Relaxed structures: Co(0001) on ZnO(10−10) (wurtzite structure)

The metal film is strained to fit the substrate, and the learned potential PET-MAD placed it. DFT then relaxed the substrate's upper half and the film's two nearest planes, with the rest of the film rigid.

The substrate's slab alone (30 O and 30 Zn atoms), relaxed in r2SCAN+rVV10:
60
Lattice="-6.4503 5.1955 0 -3.2252 -10.391 0 0 0 25.4489" pbc="T T F"
O -3.225 -8.405 5.5
O -6.45 -3.21 5.5
O -3.225 -3.21 5.5
O -6.45 1.986 5.5
O -3.225 1.986 5.5
Zn -3.228 -10.224 5.771
Zn -6.453 -5.029 5.771
Zn -3.228 -5.029 5.771
Zn -6.453 0.167 5.771
Zn -3.228 0.167 5.771
Zn -4.837 -7.808 6.318
Zn -8.062 -2.612 6.318
Zn -4.837 -2.612 6.318
Zn -1.612 -2.612 6.318
Zn -4.837 2.583 6.318
O -8.066 -5.841 6.381
O -4.84 -5.841 6.381
O -8.066 -0.645 6.381
O -4.84 -0.645 6.381
O -1.615 -0.645 6.381
O -4.838 -8.418 8.28
Zn -8.063 -5.194 8.28
Zn -4.838 -5.194 8.28
Zn -1.613 -5.194 8.28
O -8.063 -3.222 8.28
O -4.838 -3.222 8.28
O -1.613 -3.222 8.28
Zn -4.838 0.002 8.28
Zn -1.613 0.002 8.28
O -4.838 1.973 8.28
Zn -6.452 -7.773 9.129
Zn -3.226 -7.773 9.129
Zn -6.452 -2.578 9.129
Zn -3.226 -2.578 9.129
Zn -6.451 2.618 9.129
O -6.451 -5.808 9.18
O -3.226 -5.808 9.18
O -6.451 -0.612 9.18
O -3.226 -0.612 9.18
O -6.451 4.583 9.18
O -3.225 -8.404 11.044
O -6.45 -3.209 11.044
O -3.225 -3.209 11.044
O -6.45 1.987 11.044
O -3.225 1.987 11.044
Zn -3.226 -10.371 11.136
Zn -6.451 -5.175 11.136
Zn -3.226 -5.175 11.136
Zn -6.451 0.02 11.136
Zn -3.226 0.02 11.136
Zn -4.838 -7.594 11.658
Zn -8.063 -2.398 11.658
Zn -4.838 -2.398 11.658
Zn -1.613 -2.398 11.658
Zn -4.838 2.797 11.658
O -8.064 -5.774 11.955
O -4.838 -5.774 11.956
O -8.064 -0.579 11.955
O -4.838 -0.579 11.956
O -1.613 -0.579 11.955

The strained film alone (64 Co atoms), relaxed in r2SCAN+rVV10:
64
Lattice="-6.4503 5.1955 0 -3.2252 -10.391 0 0 0 25.4489" pbc="T T F"
Co -2.835 -7.712 14.293
Co -5.254 -7.387 14.293
Co -3.642 -5.439 14.293
Co -6.06 -5.114 14.293
Co -8.479 -4.79 14.293
Co -2.029 -3.491 14.293
Co -4.448 -3.166 14.293
Co -6.867 -2.841 14.293
Co -2.835 -1.218 14.293
Co -5.254 -0.893 14.293
Co -7.673 -0.568 14.293
Co -1.223 0.73 14.293
Co -3.642 1.055 14.293
Co -6.06 1.38 14.293
Co -4.448 3.328 14.293
Co -6.867 3.653 14.293
Co -3.159 -9.09 16.221
Co -3.966 -6.817 16.221
Co -6.384 -6.492 16.221
Co -2.353 -4.869 16.221
Co -4.772 -4.544 16.221
Co -7.191 -4.219 16.221
Co -3.159 -2.596 16.221
Co -5.578 -2.271 16.221
Co -7.997 -1.946 16.221
Co -1.547 -0.647 16.221
Co -3.966 -0.323 16.221
Co -6.384 0.002 16.221
Co -2.353 1.626 16.221
Co -4.772 1.95 16.221
Co -7.191 2.275 16.221
Co -5.578 4.223 16.221
Co -2.829 -7.72 18.264
Co -5.247 -7.396 18.264
Co -3.635 -5.447 18.264
Co -6.054 -5.123 18.264
Co -8.473 -4.798 18.264
Co -2.022 -3.499 18.264
Co -4.441 -3.174 18.264
Co -6.86 -2.849 18.264
Co -2.829 -1.226 18.264
Co -5.247 -0.901 18.264
Co -7.666 -0.576 18.264
Co -1.216 0.722 18.264
Co -3.635 1.047 18.264
Co -6.054 1.372 18.264
Co -4.441 3.32 18.264
Co -6.86 3.645 18.264
Co -3.097 -9.127 20.267
Co -3.904 -6.854 20.267
Co -6.323 -6.53 20.267
Co -2.291 -4.906 20.267
Co -4.71 -4.581 20.267
Co -7.129 -4.257 20.267
Co -3.097 -2.633 20.267
Co -5.516 -2.308 20.267
Co -7.935 -1.984 20.267
Co -1.485 -0.685 20.267
Co -3.904 -0.36 20.267
Co -6.323 -0.035 20.267
Co -2.291 1.588 20.267
Co -4.71 1.913 20.267
Co -7.129 2.238 20.267
Co -5.516 4.186 20.267
